Relaxed structures from a DFT study of these cases:
- the reaction Zn* + TMEDA(g) → Zn(TMEDA)* (TMEDA = tetramethylethylenediamine) at a top Zn atom (originally bonded to 5 F) on ZnF2(110)
- the reaction Zn(TMEDA)* + 2 F* → Zn vacancy + ZnF2(TMEDA)(g) (TMEDA = tetramethylethylenediamine) at a top Zn atom (originally bonded to 5 F) on ZnF2(110)
- the reaction Zn* + 2 F* → Zn vacancy + ZnF2(g) at a top Zn atom (originally bonded to 5 F) on ZnF2(110)
- the reaction Zn* + 2 F* + TMEDA(g) → Zn vacancy + ZnF2(TMEDA)(g) (TMEDA = tetramethylethylenediamine) at a top Zn atom (originally bonded to 5 F) on ZnF2(110)
- the vacancy left by removing a top Zn atom (originally bonded to 5 F) and 2 F on ZnF2(110)
- the etch reaction ZnF2(s) + TMEDA(g) → ZnF2(TMEDA)(g) (TMEDA = tetramethylethylenediamine) of bulk ZnF2 (P42/mnm)
- a top Zn atom (originally bonded to 5 F) carrying 1 TMEDA (TMEDA = tetramethylethylenediamine) on ZnF2(110)

They can include metastable forms and reference structures, such as a clean host or a free molecule. Learned potentials proposed many of the starting structures, and made any amorphous part.

A slab (C6F96H16N2Zn48), relaxed in r2SCAN+rVV10 with the first 40 atoms held:
168
Lattice="13.2354 0 0 6.6177 12.4841 0 0 0 30" pbc="T T F"
F 0.038 0 6
F 6.654 0 6
F 6.655 3.121 6
F 13.273 3.121 6
F 6.655 6.242 6
F 13.272 6.242 6
F 6.656 9.364 6
F 13.272 9.363 6
F 4.474 1.561 6.997
F 11.092 1.561 6.997
F 4.474 4.682 6.997
F 11.091 4.682 6.997
F 4.474 7.803 6.997
F 11.091 7.803 6.997
F 11.091 10.924 6.997
F 17.709 10.924 6.997
Zn 6.56 1.561 7.133
Zn 13.178 1.561 7.133
Zn 6.56 4.682 7.133
Zn 13.178 4.682 7.133
Zn 6.56 7.803 7.133
Zn 13.178 7.803 7.133
Zn 6.56 10.924 7.133
Zn 13.178 10.924 7.133
F 2.024 1.561 7.246
F 8.642 1.561 7.245
F 8.642 4.682 7.246
F 15.259 4.682 7.246
F 8.642 7.803 7.246
F 15.259 7.803 7.245
F 8.642 10.924 7.246
F 15.259 10.924 7.246
Zn 3.267 0 7.312
Zn 9.885 0 7.311
Zn 3.267 3.121 7.311
Zn 9.884 3.121 7.311
Zn 9.884 6.242 7.312
Zn 16.502 6.242 7.311
Zn 9.884 9.363 7.312
Zn 16.502 9.363 7.311
F 13.079 6.243 8.549
F 6.464 0 8.553
F 6.466 3.126 8.555
F 13.082 3.123 8.55
F 6.467 6.246 8.555
F 6.466 9.361 8.553
F 13.079 9.363 8.552
F 19.699 12.479 8.552
F 10.019 0.003 9.255
F 3.404 3.121 9.255
F 10.011 3.176 9.263
F 3.397 6.236 9.26
F 9.993 6.284 9.309
F 9.989 9.322 9.308
F 16.633 9.37 9.26
F 10.009 12.429 9.262
F 1.317 1.558 10.422
F 7.932 1.556 10.431
F 14.557 4.677 10.435
F 14.555 7.806 10.432
F 14.554 10.932 10.442
Zn 13.23 0.003 10.545
Zn 3.308 1.541 10.498
Zn 9.922 1.582 10.502
Zn 13.231 3.119 10.546
F 7.933 4.685 10.476
Zn 6.615 6.241 10.541
Zn 13.226 6.242 10.532
F 7.935 7.806 10.522
Zn 16.537 7.803 10.543
Zn 6.609 9.362 10.535
Zn 13.22 9.365 10.538
F 7.93 10.92 10.489
Zn 6.607 0.002 10.553
F 5.295 1.562 10.648
F 11.909 1.569 10.643
Zn 6.619 3.12 10.553
Zn 3.307 4.674 10.553
Zn 9.925 4.749 10.625
F 5.284 7.798 10.643
Zn 9.921 10.855 10.627
Zn 16.537 10.932 10.551
F 18.521 10.932 10.65
F 5.29 4.672 10.659
F 11.919 4.68 10.679
F 11.921 7.798 10.696
F 11.917 10.927 10.674
Zn 9.922 7.803 10.755
F 3.24 0.025 11.807
F 9.844 0.021 11.832
F 3.215 3.1 11.831
F 9.823 3.1 11.81
F 16.459 6.239 11.841
F 16.454 9.367 11.841
F 9.861 6.224 12.014
F 9.909 9.378 12.013
F 0.073 0.043 12.548
F 13.407 3.094 12.549
F 6.689 6.219 12.538
F 13.42 6.233 12.527
F 6.653 9.371 12.531
F 13.398 9.385 12.532
F 6.761 0.019 12.567
F 6.721 3.09 12.563
Zn 3.35 0.02 13.736
Zn 9.971 3.102 13.738
Zn 9.968 0.001 13.776
Zn 3.335 3.119 13.774
F 11.242 4.619 13.778
Zn 3.356 6.241 13.786
Zn 16.564 9.363 13.786
F 4.594 1.577 13.914
F 11.214 1.552 13.925
F 4.581 4.67 13.888
Zn 6.657 4.668 13.94
Zn 13.291 4.669 13.909
F 4.579 7.815 13.893
Zn 6.663 7.803 13.889
F 11.235 7.807 13.937
Zn 13.281 7.802 13.878
Zn 6.656 10.931 13.907
Zn 13.292 10.942 13.948
F 17.818 10.922 13.905
F 8.699 10.992 13.868
F 11.237 11.011 13.926
Zn 6.672 1.564 14.009
Zn 13.291 1.557 13.997
F 8.706 4.581 14.031
F 8.697 7.801 14.041
F 8.755 1.548 14.115
F 2.136 1.564 14.124
F 15.371 4.681 14.095
Zn 9.966 6.21 14.145
F 15.372 7.791 14.08
F 15.372 10.935 14.091
Zn 9.978 9.395 14.159
F 13.223 3.137 15.123
F 13.257 6.249 15.074
F 6.511 6.254 15.078
F 13.322 9.347 15.073
F 6.597 9.358 15.088
F 6.614 12.459 15.127
F 6.595 3.136 15.151
F 13.232 12.479 15.153
H 10.731 3.976 16.194
H 9.176 11.633 16.231
H 12.001 5.211 16.305
N 10.023 5.972 16.282
H 11.399 7.533 16.319
N 9.929 9.652 16.302
H 7.932 10.368 16.302
H 8.561 8.092 16.38
H 8.478 4.565 16.548
H 11.472 11.071 16.526
C 11.011 4.928 16.644
H 7.931 6.224 16.625
H 12.01 9.415 16.701
C 8.911 10.669 16.662
C 8.741 5.56 16.901
C 10.51 7.247 16.879
C 9.472 8.372 16.906
C 11.197 10.095 16.925
H 11.017 4.799 17.733
H 8.884 10.779 17.752
H 10.833 7.03 17.905
H 9.19 8.578 17.947
H 8.86 5.533 17.991
H 11.055 10.178 18.009

A slab (C6F96H16N2Zn48), relaxed in r2SCAN+rVV10 with the first 40 atoms held:
168
Lattice="13.2354 0 0 6.6177 12.4841 0 0 0 30" pbc="T T F"
F 0.038 0 6
F 6.654 0 6
F 6.655 3.121 6
F 13.273 3.121 6
F 6.655 6.242 6
F 13.272 6.242 6
F 6.656 9.364 6
F 13.272 9.363 6
F 4.474 1.561 6.997
F 11.092 1.561 6.997
F 4.474 4.682 6.997
F 11.091 4.682 6.997
F 4.474 7.803 6.997
F 11.091 7.803 6.997
F 11.091 10.924 6.997
F 17.709 10.924 6.997
Zn 6.56 1.561 7.133
Zn 13.178 1.561 7.133
Zn 6.56 4.682 7.133
Zn 13.178 4.682 7.133
Zn 6.56 7.803 7.133
Zn 13.178 7.803 7.133
Zn 6.56 10.924 7.133
Zn 13.178 10.924 7.133
F 2.024 1.561 7.246
F 8.642 1.561 7.245
F 8.642 4.682 7.246
F 15.259 4.682 7.246
F 8.642 7.803 7.246
F 15.259 7.803 7.245
F 8.642 10.924 7.246
F 15.259 10.924 7.246
Zn 3.267 0 7.312
Zn 9.885 0 7.311
Zn 3.267 3.121 7.311
Zn 9.884 3.121 7.311
Zn 9.884 6.242 7.312
Zn 16.502 6.242 7.311
Zn 9.884 9.363 7.312
Zn 16.502 9.363 7.311
F 6.458 0 8.558
F 13.077 0 8.559
F 6.461 3.122 8.557
F 13.079 3.121 8.555
F 6.459 6.242 8.555
F 13.078 6.242 8.554
F 6.462 9.361 8.556
F 13.081 9.364 8.554
F 10.029 0.005 9.26
F 3.409 3.116 9.262
F 10.022 3.162 9.271
F 3.409 6.242 9.262
F 10.014 6.245 9.292
F 10.019 9.321 9.274
F 16.642 9.37 9.263
F 10.031 12.478 9.259
F 1.321 1.557 10.433
F 7.94 1.556 10.425
F 14.563 4.676 10.427
F 14.563 7.806 10.427
F 7.934 10.929 10.44
F 14.561 10.932 10.431
Zn 3.31 1.557 10.55
Zn 9.929 1.576 10.523
F 7.939 4.681 10.458
Zn 6.619 6.239 10.543
Zn 13.237 6.24 10.542
F 7.938 7.799 10.475
Zn 16.547 7.807 10.55
Zn 6.622 9.365 10.548
Zn 13.236 9.366 10.542
Zn 9.928 10.908 10.531
Zn 6.617 0.003 10.56
Zn 13.234 0.002 10.564
Zn 6.626 3.119 10.554
Zn 13.238 3.118 10.552
Zn 3.312 4.68 10.552
Zn 9.93 4.722 10.643
Zn 16.546 10.933 10.553
F 5.299 1.561 10.681
F 11.915 1.564 10.675
F 5.295 4.671 10.67
F 11.927 4.678 10.697
F 5.294 7.806 10.667
Zn 9.929 7.753 10.663
F 11.928 7.801 10.695
F 11.921 10.926 10.679
F 18.53 10.929 10.671
F 3.209 0.005 11.833
F 9.843 0.01 11.848
F 3.205 3.119 11.847
F 9.819 3.093 11.843
F 16.457 6.246 11.847
F 9.824 9.385 11.838
F 16.452 9.372 11.849
F 9.854 6.218 11.989
F 6.725 6.228 12.536
F 13.465 6.227 12.533
F 13.452 9.388 12.54
F 0.127 0.012 12.575
F 6.798 0.016 12.569
F 6.771 3.101 12.56
F 13.422 3.098 12.559
F 6.71 9.387 12.553
F 11.272 7.811 13.719
Zn 3.355 0.008 13.784
Zn 9.977 0.002 13.794
Zn 3.347 3.123 13.794
Zn 9.973 3.117 13.779
F 11.248 4.631 13.823
Zn 3.376 6.246 13.793
Zn 9.99 9.362 13.782
Zn 16.577 9.372 13.794
F 11.243 10.963 13.796
F 4.602 1.57 13.885
F 11.224 1.555 13.913
F 4.595 4.669 13.854
Zn 6.683 4.673 13.937
Zn 13.307 4.672 13.925
F 4.594 7.829 13.875
Zn 6.678 7.809 13.916
Zn 13.308 7.809 13.894
F 17.835 10.924 13.926
Zn 6.68 1.561 14.005
Zn 13.301 1.558 14.008
F 8.725 7.824 13.99
Zn 6.686 10.922 13.988
F 8.754 10.939 14.034
Zn 13.296 10.931 13.965
F 2.148 1.567 14.136
F 8.767 1.55 14.142
F 8.747 4.627 14.129
F 15.388 4.693 14.134
F 15.385 7.8 14.124
F 15.378 10.93 14.13
Zn 10.033 6.255 14.162
F 6.591 3.136 15.133
F 13.223 3.141 15.131
F 6.48 6.247 15.066
F 13.213 6.255 15.079
F 6.671 9.346 15.135
F 13.197 9.346 15.101
F 13.198 12.474 15.145
F 6.624 12.475 15.153
H 10.69 9.283 15.599
N 10.105 6.346 16.29
H 9.087 8.77 16.255
H 10.372 4.255 16.397
H 11.884 5.198 16.397
H 9.927 11.603 16.356
H 8.283 5.312 16.534
H 8.111 7.058 16.541
H 11.827 7.512 16.531
C 10.143 8.888 16.501
C 10.862 5.159 16.76
C 8.744 6.239 16.866
C 10.788 7.546 16.857
H 12.131 10.705 17.013
H 8.455 10.801 16.963
C 9.483 11.059 17.219
N 10.245 9.871 17.551
H 10.859 5.132 17.855
C 11.626 10.221 17.864
H 8.815 6.24 17.96
H 10.762 7.449 17.95
H 12.193 9.333 18.138
H 9.483 11.744 18.067
H 11.632 10.907 18.711

A molecule (C6F2H16N2Zn), relaxed in r2SCAN+rVV10:
27
C6F2H16N2Zn
Zn -0.714 -1.454 -0.247
F 0.529 -2.573 -0.945
F -2.44 -1.316 0.287
N -0.44 0.371 -1.352
C 0.585 0.191 -2.386
C -1.707 0.807 -1.952
C -0.006 1.321 -0.313
C 0.976 0.68 0.655
N 0.384 -0.487 1.332
C 1.435 -1.372 1.849
C -0.528 -0.085 2.409
H 0.242 -0.557 -3.098
H 0.783 1.136 -2.91
H 1.504 -0.188 -1.944
H -1.996 0.096 -2.725
H -1.612 1.803 -2.403
H -2.481 0.809 -1.187
H -0.898 1.648 0.223
H 0.449 2.214 -0.766
H 1.315 1.425 1.388
H 1.858 0.331 0.115
H 0.969 -2.216 2.357
H 2.018 -1.758 1.015
H 2.085 -0.845 2.56
H 0.008 0.474 3.188
H -1.338 0.521 2.009
H -0.979 -0.975 2.842
